Relaxed surfaces of MgZn7O8 (Cm)

Miller indices refer to the conventional cell with roughly a = 10.6 Å, b = 6.6 Å, c = 7.8 Å, beta = 132.8°. A slab's termination, or an adsorbate's site, needn't be the most stable one. Unless it was free, the lattice is the bulk crystal's, which may come from another functional.

A (001) slab (2 Mg, 16 O and 14 Zn atoms), relaxed in r2SCAN with the first 8 atoms held:
32
Lattice="6.1254 0 0 -2.7002 5.4981 0 0 0 23.6748" pbc="T T F"
O -0.848 2.432 5.94
O 0.865 5.181 5.942
Zn 0.702 1.467 6.193
Zn 2.417 4.221 6.192
Zn 3.916 1.373 6.768
O 2.232 2.424 6.839
Zn -0.49 4.116 6.785
O -2.169 5.167 6.829
O 4.445 1.046 8.711
O 0.074 3.769 8.708
Zn 6.12 0.003 8.77
Mg 1.74 2.731 8.759
Zn -1.321 2.75 9.617
Zn 0.373 5.47 9.617
O 1.4 1.032 9.653
O 3.116 3.785 9.653
Zn 0.887 1.345 11.549
O -0.795 2.402 11.501
Zn 2.608 4.107 11.548
O 0.918 5.152 11.5
Zn 3.917 1.375 12.377
Zn -0.48 4.114 12.386
O 2.255 2.41 12.46
O -2.152 5.155 12.482
O 4.484 1.023 14.292
O 0.06 3.78 14.305
Zn 1.736 2.733 14.449
Mg -2.69 5.49 14.398
Zn 2.936 0.093 14.918
Zn 4.639 2.824 14.918
O 1.387 1.03 15.215
O 3.111 3.795 15.215

A (001) slab with H2O added as an adsorbate (2 H, 2 Mg, 17 O and 14 Zn atoms), relaxed in r2SCAN with the first 8 atoms held:
35
Lattice="6.1254 0 0 -2.7002 5.4981 0 0 0 23.6748" pbc="T T F"
O -0.848 2.432 5.94
O 0.865 5.181 5.942
Zn 0.702 1.467 6.193
Zn 2.417 4.221 6.192
Zn 3.916 1.373 6.768
O 2.232 2.424 6.839
Zn -0.49 4.116 6.785
O -2.169 5.167 6.829
O 4.43 1.05 8.728
O 0.073 3.769 8.705
Zn 6.107 0.009 8.759
Mg 1.74 2.733 8.753
O 1.394 1.033 9.642
Zn -1.32 2.763 9.629
Zn 0.363 5.457 9.642
O 3.109 3.792 9.652
Zn 0.848 1.345 11.511
O -0.804 2.434 11.511
Zn 2.609 4.135 11.532
O 0.892 5.128 11.527
Zn 3.891 1.385 12.365
O 2.202 2.427 12.455
Zn -0.453 4.082 12.531
O -2.109 5.149 12.46
O 4.543 1.022 14.143
Zn 1.703 2.853 14.32
Mg -2.653 5.457 14.317
O -0.045 3.796 14.531
O 1.466 1.033 15.219
O 3.048 3.836 15.222
Zn 4.517 2.636 15.289
Zn 0.6 5.491 15.277
H 1.372 1.255 16.152
O 3.938 1.21 16.711
H 4.545 0.847 17.36

A (001) slab with H2O added as an adsorbate (2 H, 2 Mg, 17 O and 14 Zn atoms), relaxed in r2SCAN with the first 12 atoms held:
35
Lattice="6.1254 0 0 -2.7002 5.4981 0 0 0 23.6748" pbc="T T F"
O 1.374 1.04 5.943
O 3.093 3.809 5.94
Zn 2.924 0.092 6.191
Zn 4.625 2.83 6.186
Zn 1.729 2.737 6.725
O 4.472 1.028 6.811
O 0.043 3.784 6.81
Mg -2.695 5.496 6.774
Zn 3.905 1.383 8.699
O 2.225 2.43 8.703
Zn -0.499 4.127 8.712
O -2.18 5.174 8.697
Zn 0.861 1.366 9.618
O -0.827 2.419 9.613
Zn 2.574 4.125 9.607
O 0.884 5.177 9.619
O 1.371 1.059 11.505
Zn -1.347 2.761 11.501
O 3.094 3.797 11.483
Zn 0.341 5.495 11.505
Zn 6.093 0.001 12.381
O 4.422 1.063 12.429
Mg 1.724 2.765 12.4
O 0.043 3.786 12.426
O 2.204 2.409 14.288
Zn -0.479 4.16 14.335
O -2.197 5.154 14.284
Zn 3.87 1.327 14.353
Zn 0.677 1.448 14.894
O -0.879 2.44 15.228
Zn 2.483 4.154 15.213
O 0.892 5.151 15.222
H 4.377 3.013 16.295
O 3.627 3.533 16.794
H 3.227 2.919 17.415

A (001) slab with H2O added as an adsorbate (2 H, 2 Mg, 17 O and 14 Zn atoms), relaxed in r2SCAN with the first 12 atoms held:
35
Lattice="6.1254 0 0 -2.7002 5.4981 0 0 0 23.6748" pbc="T T F"
O 1.374 1.04 5.943
O 3.093 3.809 5.94
Zn 2.924 0.092 6.191
Zn 4.625 2.83 6.186
Zn 1.729 2.737 6.725
O 4.472 1.028 6.811
O 0.043 3.784 6.81
Mg -2.695 5.496 6.774
Zn 3.905 1.383 8.699
O 2.225 2.43 8.703
Zn -0.499 4.127 8.712
O -2.18 5.174 8.697
Zn 0.864 1.376 9.615
O -0.832 2.421 9.619
Zn 2.578 4.111 9.627
O 0.892 5.174 9.613
O 1.384 1.08 11.49
Zn -1.341 2.781 11.497
O 3.074 3.77 11.508
Zn 0.327 5.486 11.484
Zn 6.069 0.035 12.309
O 4.374 1.079 12.44
O 0.1 3.771 12.408
Mg 1.753 2.712 12.524
O -2.109 5.179 14.092
Zn 3.937 1.465 14.333
Zn -0.506 4.064 14.255
O 2.202 2.43 14.509
O -0.828 2.456 15.22
O 0.959 5.142 15.191
Zn 0.677 1.278 15.281
Zn 2.802 4.141 15.26
H 0.765 5.297 16.123
O -2.602 5.341 16.67
H -1.98 4.946 17.285

A (001) slab with NH3 added as an adsorbate (3 H, 2 Mg, 1 N, 16 O and 14 Zn atoms), relaxed in r2SCAN with the first 12 atoms held:
36
Lattice="6.1254 0 0 -2.7002 5.4981 0 0 0 23.6748" pbc="T T F"
O 1.374 1.04 5.943
O 3.093 3.809 5.94
Zn 2.924 0.092 6.191
Zn 4.625 2.83 6.186
Zn 1.729 2.737 6.725
O 4.472 1.028 6.811
O 0.043 3.784 6.81
Mg -2.695 5.496 6.774
Zn 3.905 1.383 8.699
O 2.225 2.43 8.703
Zn -0.499 4.127 8.712
O -2.18 5.174 8.697
Zn 0.862 1.366 9.618
O -0.826 2.418 9.612
Zn 2.571 4.127 9.603
O 0.882 5.178 9.62
O 1.367 1.062 11.51
Zn -1.345 2.758 11.5
O 3.098 3.797 11.475
Zn 0.336 5.497 11.508
O 4.418 1.062 12.431
Mg 1.728 2.774 12.393
O 0.042 3.787 12.426
Zn 3.386 5.497 12.376
O 2.214 2.431 14.282
Zn -0.502 4.132 14.335
O -2.217 5.137 14.283
Zn 3.877 1.339 14.362
Zn 0.69 1.444 14.837
O -0.857 2.415 15.226
Zn 2.441 4.171 15.233
O 0.838 5.168 15.236
H 4.27 3.055 16.482
N 3.469 3.566 16.923
H 2.974 2.929 17.535
H 3.842 4.316 17.493

A (001) slab with NH3 added as an adsorbate (3 H, 2 Mg, 1 N, 16 O and 14 Zn atoms), relaxed in r2SCAN with the first 8 atoms held:
36
Lattice="6.1254 0 0 -2.7002 5.4981 0 0 0 23.6748" pbc="T T F"
O -0.848 2.432 5.94
O 0.865 5.181 5.942
Zn 0.702 1.467 6.193
Zn 2.417 4.221 6.192
Zn 3.916 1.373 6.768
O 2.232 2.424 6.839
Zn -0.49 4.116 6.785
O -2.169 5.167 6.829
O 4.442 1.044 8.712
O 0.073 3.773 8.71
Zn 6.118 0.004 8.768
Mg 1.738 2.733 8.755
O 1.402 1.031 9.646
Zn -1.324 2.751 9.613
Zn 0.377 5.468 9.635
O 3.11 3.787 9.653
Zn 0.89 1.341 11.534
O -0.79 2.399 11.488
Zn 2.593 4.116 11.54
O 0.906 5.162 11.525
Zn 3.941 1.396 12.411
Zn -0.489 4.088 12.412
O 2.253 2.409 12.458
O -2.153 5.155 12.474
O 4.493 1.053 14.307
O 0.035 3.767 14.314
Zn 1.752 2.757 14.395
Mg 3.434 5.467 14.365
Zn 2.953 0.086 14.841
O 1.396 1.028 15.241
Zn 4.684 2.797 15.261
O 3.097 3.801 15.25
H 0.407 1.695 16.504
N -0.401 2.193 16.946
H -0.042 2.944 17.522
H 5.239 1.545 17.553

A (001) slab (2 Mg, 16 O and 14 Zn atoms), relaxed in r2SCAN with the first 12 atoms held:
32
Lattice="6.1254 0 0 -2.7002 5.4981 0 0 0 23.6748" pbc="T T F"
O 1.374 1.04 5.943
O 3.093 3.809 5.94
Zn 2.924 0.092 6.191
Zn 4.625 2.83 6.186
Zn 1.729 2.737 6.725
O 4.472 1.028 6.811
O 0.043 3.784 6.81
Mg -2.695 5.496 6.774
Zn 3.905 1.383 8.699
O 2.225 2.43 8.703
Zn -0.499 4.127 8.712
O -2.18 5.174 8.697
Zn 0.855 1.37 9.606
O -0.832 2.421 9.617
Zn 2.575 4.125 9.609
O 0.887 5.175 9.617
O 1.372 1.045 11.491
Zn -1.347 2.759 11.514
O 3.09 3.796 11.49
Zn 0.349 5.486 11.511
Zn 6.084 0.018 12.356
O 4.413 1.061 12.437
Mg 1.713 2.745 12.371
O 0.047 3.784 12.428
O 2.211 2.427 14.276
O -2.188 5.168 14.283
Zn 3.887 1.379 14.406
Zn -0.508 4.126 14.371
Zn 0.676 1.47 14.912
Zn 2.398 4.224 14.917
O -0.866 2.44 15.208
O 0.849 5.181 15.214
